Relaxed structures: amorphous Sb17In16Ge14Te53

A learned potential made each cell by melting and quenching, and DFT then relaxed it at 0 K.

A cell of the glass, with its volume free (Ge14In16Sb16Te52), relaxed in r2SCAN+rVV10:
98
Lattice="14.7697 0 0 0 14.7697 0 0 0 14.7697" pbc="T T T"
Te 13.572 8.294 0.288
In 11.373 5.66 0.418
In 12.396 1.315 0.504
Te 13.96 3.703 0.685
Te 3.829 12.837 0.695
Te 7.252 14.317 0.877
Te 11.325 13.514 1.141
Sb 0.725 10.365 1.248
Sb 7.511 4.67 1.335
Te 9.347 10.064 1.449
Te 5.602 6.873 1.838
Ge 4.603 1.96 2.025
Te 0.259 0.307 2.544
In 11.815 9.144 2.477
Te 2.824 4.01 2.762
In 7.9 8.106 2.923
In 8.509 0.782 3.147
Ge 0.372 2.951 3.141
Te 13.566 11.369 3.069
Sb 2.483 12.639 3.149
Te 11.195 1.924 3.415
Te 9.617 5.85 3.363
Te 4.852 10.845 3.614
Te 1.58 7.857 3.694
Te 6.595 2.809 3.806
Te 13.396 5.684 3.755
Te 3.93 0.041 4.349
Te 8.562 13.031 4.549
Sb 13.041 0.064 4.614
Sb 12.081 7.838 4.952
Te 7.893 9.544 5.337
Sb 14.413 9.55 5.319
In 3.048 5.173 5.393
Sb 3.137 9.418 5.416
Sb 11.819 4.122 5.628
Sb 7.748 5.238 5.553
In 5.767 12.948 5.642
Sb 14.419 2.491 5.901
Te 4.951 7.254 5.902
Ge 2.309 1.259 6.21
Te 0.513 12.923 6.601
Te 0.701 5.226 6.861
Te 11.952 10.733 6.914
Te 9.017 3.295 7.049
Te 4.053 3.056 7.13
Te 8.767 7.535 7.208
In 9.093 13.671 7.296
Te 6.574 0.237 7.551
Te 11.559 0.283 7.697
Te 4.567 11.4 7.915
Te 12.235 5.703 8.012
Te 0.667 8.49 8.17
Ge 1.861 14.554 8.266
Ge 13.145 12.785 8.374
In 6.241 7.313 8.63
In 1.779 11.022 8.625
Te 8.985 11.312 8.845
Te 0.216 1.785 8.946
Ge 2.053 3.997 8.919
In 12.538 8.659 8.913
Ge 9.689 5.41 8.957
In 4.44 14.078 9.325
Te 6.515 4.787 9.798
Te 3.171 7.001 10.124
In 11.114 0.127 10.634
Te 1.144 12.908 10.573
Te 8.316 0.688 10.84
Te 4.081 1.879 10.813
Te 10.571 3.641 10.843
Te 10.53 7.596 10.762
Te 6.582 9.125 10.838
In 11.238 12.113 10.838
In 7.581 12.716 10.839
Ge 4.032 10.139 10.916
Te 14.283 5.284 11.029
Te 13.341 10.222 11.308
Te 4.955 12.674 11.816
Sb 1.537 1.108 11.991
Sb 4.689 5.468 11.969
Ge 11.857 5.642 12.193
Sb 1.311 7.658 12.207
Te 13.037 1.129 12.454
Ge 8.347 3.489 12.453
Te 9.187 11.826 13.001
In 0.843 3.733 13.056
Sb 5.521 0.932 13.303
Sb 5.93 7.782 13.392
Te 3.378 9.468 13.479
Te 8.48 6.038 13.6
Ge 9.657 9.151 13.576
Ge 12.058 10.044 13.673
Ge 12.54 12.562 13.666
Ge 9.462 14.57 14.13
Te 2.34 5.944 14.151
Te 0.333 12.446 14.202
Te 5.216 3.496 14.574
Sb 2.957 0.61 14.662
Te 9.834 2.785 14.747

A cell of the glass, with its volume free (Ge14In16Sb18Te54), relaxed in r2SCAN+rVV10:
102
Lattice="15.179 0 0 0 15.179 0 0 0 15.179" pbc="T T T"
Sb 2.149 10.237 0.827
Te 14.452 10.998 0.816
Te 3.947 5.813 0.875
In 15.04 7.21 1.01
Te 12.207 7.589 0.973
Te 5.368 9.725 0.986
In 3.758 13.843 1.04
Te 0.03 15.127 0.999
Te 8.934 4.593 1.343
Te 11.194 13.141 1.282
In 10.391 0.672 1.394
Te 6.551 13.517 1.472
In 11.876 4.848 1.686
Te 14.962 4.528 1.75
Sb 8.06 7.219 1.84
Sb 2.854 1.234 1.865
Te 5.437 2.457 2.697
In 15.169 12.935 2.813
Te 1.317 8.551 3.095
Te 2.732 12.1 3.099
In 4.222 8.239 3.195
Ge 1.781 3.622 3.315
Te 6.147 6.092 3.649
In 6.562 0.066 3.755
Ge 6.822 11.409 3.815
Te 9.383 1.3 3.951
Sb 10.667 13.022 4.039
Ge 9.008 4.017 4.084
Te 9.458 10.386 4.07
Ge 10.601 7.181 4.217
Te 11.69 4.651 4.508
Te 12.88 8.68 4.555
Te 0.238 2.137 5.005
Te 3.006 5.254 5.035
Te 13.411 12.827 5.013
Te 3.819 15.101 5.264
Te 5.25 9.715 5.514
In 4.417 2.771 5.589
Te 7.546 13.311 5.676
In 6.72 7.357 6.12
Te 1.823 8.15 6.627
Te 6.957 3.4 6.731
Te 9.475 7.137 6.746
Te 1.192 12.329 6.748
Sb 13.252 0.604 6.93
Ge 13.151 9.276 7.043
In 9.286 9.989 6.969
Ge 0.846 3.404 7.193
Te 10.383 2.546 7.374
In 0.374 5.987 7.622
Ge 0.269 10.015 7.597
Sb 5.218 14.11 7.554
Ge 8.091 1.096 7.702
Sb 3.755 11.679 8.047
Te 3.114 2.623 8.215
Te 11.585 10.983 8.232
Te 12.908 6.981 8.287
Te 5.269 6.488 8.418
Sb 0.412 14.897 8.449
Te 7.162 10.798 8.663
Te 14.328 2.366 8.982
Te 11.438 14.759 8.97
Ge 6.328 4.099 9.393
Sb 11.159 4.112 9.607
Sb 2.93 8.526 9.706
Te 3.561 13.663 10.006
In 6.59 8.43 10.133
Te 0.513 10.083 10.234
Sb 13.74 13.642 10.349
Ge 8.027 13.67 10.347
Ge 8.689 4.834 10.424
Te 1.315 6.145 10.375
Te 7.863 1.333 10.469
Te 9.162 7.457 10.514
In 13.944 7.626 10.978
In 11.421 1.684 11.064
Sb 2.038 3.05 11.14
Sb 9.918 10.389 11.486
Sb 4.395 4.67 11.738
Te 4.549 9.035 11.996
Te 10.275 13.308 12.001
Te 13.724 0.484 12.292
Te 12.787 5.462 12.425
Te 6.234 13.132 12.419
In 5.705 0.836 12.494
Te 2.678 0.598 12.554
Te 12.395 9.536 12.601
Te 8.723 4.575 13.055
Ge 10.034 2.3 13.329
In 2.621 6.073 13.53
Ge 11.047 7.235 13.544
Te 0.859 3.719 13.75
Te 0.862 8.278 13.769
Te 8.553 9.952 13.925
Te 2.766 12.434 13.908
Sb 5.441 3.354 14.02
Sb 0.021 13.128 14.139
Sb 8.486 12.911 14.278
Ge 2.989 2.331 14.566
Te 8.273 0.879 14.705
Sb 6.05 7.305 14.85
Te 12.093 2.482 15.166

A cell of the glass, with its volume free (Ge14In16Sb16Te52), relaxed in r2SCAN+rVV10:
98
Lattice="14.8311 0 0 0 14.8311 0 0 0 14.8311" pbc="T T T"
Te 0.561 9.597 0.183
Te 5.144 9.64 0.239
Te 8.448 7.536 0.253
Sb 1.789 7.021 0.499
Sb 8.246 10.368 0.502
Sb 3.077 13.168 0.753
Te 11.228 10.296 0.954
In 11.709 13.11 0.999
Te 5.747 14.043 1.021
Te 4.449 4.872 1.077
Te 12.501 6.116 1.27
Te 11.872 1.975 2.048
In 2.442 1.611 2.145
Sb 9.804 0.021 2.272
Sb 5.122 2.447 2.434
Ge 7.291 6.098 2.471
Te 14.149 13.315 2.536
In 0.041 10.592 2.786
Sb 3.241 6.577 3.028
Ge 3.575 11.993 3.131
Te 0.672 3.603 3.195
In 10.894 4.602 3.198
Te 8.346 10.731 3.289
In 6.179 12.455 3.349
Te 5.661 7.955 3.501
Sb 14.128 6.951 3.633
Te 9.557 7.205 3.567
Te 8.422 3.336 4.233
Te 2.379 9.913 4.187
Te 2.439 14.267 4.241
Te 12.844 9.511 4.508
Te 10.73 13.361 4.851
Te 4.56 3.41 5.095
Ge 13.425 13.422 5.25
Te 6.939 14.428 5.307
Te 12.67 5.306 5.379
Te 13.272 1.306 5.619
Sb 1.781 4.009 5.751
In 4.407 0.632 5.904
In 9.957 6.557 6.292
Te 5.68 10.687 6.264
Te 0.996 7.299 6.401
Ge 9.184 2.332 6.506
Sb 1.056 1.338 6.76
In 4.026 7.318 6.806
Ge 10.336 0.09 6.949
Te 10.099 9.476 7.012
In 14.417 9.621 7.02
Te 1.395 11.897 7.122
Te 7.19 6.246 7.308
Ge 6.359 13.015 7.568
In 7.448 9.02 7.846
Te 7.016 2.434 8.03
Te 10.511 4.169 8.049
Ge 12.266 1.055 8.273
Te 8.955 13.098 8.335
Sb 3.687 10.408 8.39
Te 3.891 4.732 8.576
Te 3.791 0.728 8.659
Te 12.806 13.195 8.759
Te 14.278 4.842 8.945
Ge 0.589 13.832 9.016
Te 0.339 2.139 9.364
Ge 8.143 4.705 9.446
In 10.866 9.332 9.717
Te 13.615 9.336 9.709
Ge 4.9 7.352 9.792
In 3.833 12.923 9.805
Sb 7.558 0.428 10.026
Te 6.369 9.945 10.221
In 1.845 5.554 10.273
Te 10.121 1.331 10.737
Ge 12.354 4.966 10.962
Te 9.689 7.102 11.003
Te 2.537 8.289 10.952
In 11.382 13.608 11.253
Te 1.361 12.815 11.408
Te 5.872 2.412 11.708
Te 9.915 11.167 11.728
Te 6.002 6.224 12.115
Sb 1.843 0.932 12.184
Te 5.467 13.186 12.178
Te 13.185 2.764 12.437
Te 13.896 6.71 12.402
Ge 7.634 8.409 12.383
Te 2.328 4.065 12.591
Sb 12.188 9.96 13.15
Ge 4.399 0.674 13.246
Sb 3.587 11.319 13.431
Ge 11.332 7.264 13.491
In 3.883 7.54 13.458
Te 13.043 13.78 13.456
Te 9.186 4.473 13.811
Te 8.967 0.323 14.164
In 11.012 2.363 14.178
Sb 7.191 2.571 14.241
Sb 14.79 4.603 14.241
Te 0.714 1.242 14.801

A cell of the glass, with its volume free (Ge14In16Sb18Te54), relaxed in r2SCAN+rVV10:
102
Lattice="15.1349 0 0 0 15.1349 0 0 0 15.1349" pbc="T T T"
Te 5.351 9.96 0.418
Ge 1.739 10.409 0.364
Te 5.766 5.422 0.737
Ge 7.963 6.805 0.68
Te 7.331 13.169 0.737
Te 11.085 10.867 0.859
Sb 2.288 1.754 0.965
Te 2.006 7.84 1.162
Te 5.156 1.732 1.409
Te 12.839 7.421 1.46
Ge 10.859 13.483 1.573
Te 13.501 13.977 1.654
Te 2.258 4.426 1.807
Te 13.614 2.9 2.119
Sb 4.446 14.023 2.302
Te 9.93 1.53 2.417
Ge 1.007 10.889 2.686
In 12.114 5.182 3.025
In 9.701 9.717 3.098
Te 8.614 7.136 3.168
In 8.658 14.1 3.304
In 5.312 8.956 3.421
Ge 13.927 11.835 3.357
Te 2.236 0.39 3.496
Te 3.393 11.58 3.702
Te 7.534 11.319 3.829
Ge 9.843 3.801 3.88
Sb 12.568 1.086 4.033
Sb 7.122 3.274 4.07
In 0.701 3.901 4.096
Sb 5.286 5.576 4.376
Te 0.793 8.993 4.587
Te 5.903 14.492 4.703
Te 11.523 10.666 5.164
Te 13.941 5.749 5.251
Te 14.5 13.109 5.63
In 4.342 1.54 5.769
Te 15.038 1.767 5.839
Te 3.173 4.172 5.835
In 1.511 11.403 5.915
Te 10.116 14.146 5.86
Te 10.965 2.669 6.023
Te 8.116 8.288 6.547
Sb 9.138 11.552 6.56
Te 6.926 2.656 6.821
Sb 13.401 9.027 6.833
Sb 5.687 10.195 7.006
Ge 13.452 3.649 7.11
Sb 6.178 6.116 7.101
Te 4.002 7.962 7.17
Te 11.649 7.054 7.897
In 9.049 0.807 8.075
Te 3.214 11.672 8.113
Te 6.793 13.654 8.194
Te 3.141 0.506 8.27
Te 12.486 0.332 8.879
Te 0.861 7.219 9.084
Te 13.898 10.806 9.149
Sb 9.316 8.148 9.206
Te 10.381 11.484 9.209
Te 8.8 5.319 9.602
In 1.472 9.994 9.573
Te 0.135 3.597 9.653
Te 4.694 4.881 9.68
In 11.738 4.029 9.766
Te 6.337 9.878 9.754
Ge 5.231 15.004 9.843
In 2.791 2.867 9.85
Sb 7.923 12.164 10.374
Ge 3.315 7.124 10.528
Ge 10.417 14.971 10.493
Te 6.871 1.73 10.635
In 14.405 1.108 10.726
Sb 13.691 8.015 10.734
Te 0.503 13.624 10.959
Te 4.678 13.252 11.689
Te 10.208 2.231 11.901
In 7.788 5.297 12.234
Te 13.308 5.433 12.236
Te 2.444 9.848 12.234
Te 10.888 8.993 12.332
Ge 2.501 14.439 12.429
Te 2.733 1.855 12.55
Te 6.451 7.85 12.477
Te 11.697 13.307 12.587
Sb 5.807 3.333 12.759
Te 2.644 5.603 12.753
Ge 0.177 8.662 12.84
Te 14.264 1.449 13.56
Sb 7.98 14.72 13.61
Sb 9.255 10.851 13.827
In 14.399 13.481 13.824
In 11.714 6.93 14.058
Sb 0.402 6.379 14.346
Sb 11.612 2.008 14.366
In 4.224 7.434 14.486
Te 14.334 10.414 14.546
Ge 10.529 14.658 14.506
Te 9.578 5.133 14.558
Ge 7.531 8.923 14.605
Sb 7.403 2.121 14.826
Te 2.076 13.568 14.797

A cell of the glass, with its volume free (Ge14In16Sb16Te52), relaxed in r2SCAN+rVV10:
98
Lattice="14.7833 0 0 0 14.7833 0 0 0 14.7833" pbc="T T T"
Te 5.106 8.637 0.441
Te 12.766 12.392 0.482
Sb 10.735 14.321 0.605
Te 0.881 9.172 1.044
Te 14.283 2.092 1.084
Sb 10.327 4.191 1.305
Te 8.361 6.313 1.303
Sb 6.501 2.431 1.537
In 14.225 4.912 1.638
Sb 5.658 5.248 1.7
Sb 1.04 12.319 2.225
Te 2.133 5.509 2.292
Ge 8.866 11.518 2.307
Te 7.544 13.892 2.355
Sb 1.977 2.072 2.481
In 3.305 9.143 2.549
Te 11.849 8.457 2.775
Te 3.758 11.974 2.781
In 12.106 11.23 3.026
Te 8.724 2.934 3.342
Ge 14.564 8.502 3.445
Te 7.038 9.842 3.359
Te 12.046 4.974 3.46
In 10.277 0.282 3.762
In 12.992 1.829 3.969
Te 0.808 14.596 3.954
Te 4.738 1.072 4.078
Te 14.587 11.112 4.483
Te 5.302 4.975 4.619
Ge 6.341 13.857 4.659
Te 10.165 12.054 4.905
Ge 2.364 5.628 5.125
Te 0.911 3.045 5.239
Te 3.343 8.431 5.326
Sb 5.23 11.413 5.355
Te 9.409 6.9 5.616
Ge 6.154 7.402 5.587
In 8.747 9.63 5.633
Te 14.372 6.549 6.009
Sb 6.962 2.854 6.116
In 2.755 0.931 6.186
Te 8.078 14.762 6.505
Te 11.166 3.048 6.608
Te 12.923 14.044 6.597
Te 3.651 13.132 7.241
Te 11.971 9.576 7.459
Sb 14.172 4.128 7.664
Sb 1.559 10.391 7.708
Te 6.984 10.58 7.72
Ge 8.955 3.917 7.832
Te 4.764 2.554 7.933
Ge 8.755 6.444 8.135
Ge 0.426 14.729 8.09
Te 6.117 6.534 8.152
Sb 14.363 8.302 8.333
In 5.754 14.73 8.281
Ge 11.327 0.841 8.355
Te 1.921 5.107 8.749
In 12.584 12.089 8.658
Ge 8.816 12.413 8.739
Te 12.477 5.625 9.63
Sb 3.361 9.006 9.581
Te 0.503 12.337 9.613
Te 13.705 1.636 9.709
In 10.435 8.002 9.819
Te 9.045 2.444 10.039
Te 2.613 0.875 10.294
Te 7.169 13.815 10.427
Sb 4.274 11.659 10.536
Ge 2.53 3.486 10.724
Te 8.903 10.41 10.697
Te 11.332 13.434 10.763
Sb 11.023 3.882 11.417
Te 4.948 4.108 11.464
Te 12.691 9.144 11.462
In 14.388 6.647 11.73
Te 5.747 7.537 11.688
Te 1.704 8.812 11.897
In 6.298 10.262 11.951
In 13.536 14.7 12.126
In 5.555 1.152 12.233
Te 9.59 6.186 12.24
Te 0.846 4.122 12.643
Ge 10.666 11.193 12.672
In 1.553 14.774 12.866
Te 2.988 12.082 13.132
Ge 3.669 7.4 13.338
Ge 7.326 5.316 13.537
Te 8.885 13.248 13.502
Te 11.686 1.53 13.628
Te 7.984 2.593 13.925
In 3.532 4.639 14.076
Te 12.776 6.002 14.211
Te 9.606 9.082 14.294
Te 5.124 13.316 14.451
Te 3.294 1.552 14.619
Sb 7.012 11.169 14.57
Sb 12.372 8.823 14.659

A cell of the glass, with its volume free (Ge14In16Sb18Te54), relaxed in r2SCAN+rVV10:
102
Lattice="15.0898 0 0 0 15.0898 0 0 0 15.0898" pbc="T T T"
Te 2.829 3.046 0.005
In 6.961 5.98 0.407
Te 10.53 2.805 0.542
Sb 11.168 6.62 0.556
Ge 6.821 9.828 0.609
Te 6.959 3.188 0.677
Te 12.551 13.608 1.077
Te 1.064 6.668 1.17
In 2.099 0.684 1.397
In 6.13 14.431 1.382
Te 12.305 9.073 1.458
Ge 12.785 1.813 1.997
Ge 4.604 3.603 2.041
Te 5.419 7.802 2.04
Te 5.087 11.791 1.974
Te 8.835 14.616 2.147
Te 8.817 10.413 2.511
Te 13.574 4.472 2.552
Ge 8.974 2.254 2.754
Te 0.479 11.175 2.761
Te 9.321 6.157 2.901
Te 4.556 1.016 3.02
Ge 14.06 13.246 3.137
Te 0.216 0.458 3.513
Ge 2.294 6.783 3.726
Ge 10.322 8.572 3.947
In 11.325 4.564 4.263
Sb 6.618 10.921 4.275
Te 2.614 4.14 4.437
Te 11.136 1.746 4.492
Sb 2.457 11.198 4.96
In 14.937 4.326 5.12
Te 15.049 7.212 5.113
Te 6.887 5.306 5.241
Te 12.417 12.999 5.222
Sb 13.074 10.27 5.337
Sb 2.905 14.113 5.331
Te 7.58 13.299 5.35
Sb 7.497 2.493 5.582
Te 4.061 7.866 5.877
Te 8.773 9.182 6.271
Te 11.722 6.134 6.504
Te 14.056 2.113 6.618
Ge 4.27 5.145 6.628
Te 0.351 10.872 6.895
Sb 5.277 13.859 7.027
Te 5.141 2.075 7.092
In 8.917 6.386 7.058
Sb 1.468 8.026 7.612
Sb 11.311 9.468 7.7
Te 4.026 11.351 7.73
Sb 1.546 1.944 7.866
Te 9.124 2.965 7.887
Sb 9.55 0.144 7.954
Te 1.952 14.203 8.004
Sb 5.517 8.978 8.217
Te 1.699 5.14 8.306
Te 10.594 12.002 8.872
Sb 12.25 0.226 9.122
Te 5.983 5.681 9.157
Te 14.026 8.075 9.361
In 13.848 12.282 9.524
In 6.604 2.528 9.594
Sb 12.849 3.011 9.71
Te 9.836 6.55 9.721
Te 7.577 14.649 9.946
Te 3.402 8.527 10.069
Ge 14.709 5.566 10.304
Sb 0.425 2.34 10.541
In 3.578 5.039 10.557
Te 3.944 2.243 10.856
Te 6.97 9.727 11.009
Te 0.356 14.662 11.081
Te 3.816 12.652 11.199
Sb 7.563 6.847 11.337
In 9.55 10.936 11.261
Ge 2.089 10.575 11.493
Te 8.013 3.375 11.95
Te 11.608 14.957 11.873
Ge 13.977 8.299 12.141
Te 1.539 6.283 12.155
Te 11.314 8.963 12.243
Sb 12.064 2.615 12.523
In 8.159 0.623 12.588
Ge 2.734 14.75 12.582
Te 13.974 11.71 12.801
Te 12.781 5.911 12.876
Te 5.035 5.921 13.309
In 5.679 11.54 13.344
Ge 5.291 2.839 13.418
Ge 14.296 14.237 13.799
Te 5.576 15.018 13.781
Te 9.141 12.126 13.86
Te 2.937 10.11 14.114
In 0.105 4.849 14.203
Te 14.361 2.145 14.276
Te 8.848 7.702 14.315
In 11.723 11.002 14.428
Sb 10.011 0.007 14.652
In 15.06 9.39 14.768
Te 1.694 13.526 14.851
In 3.454 7.497 15.001
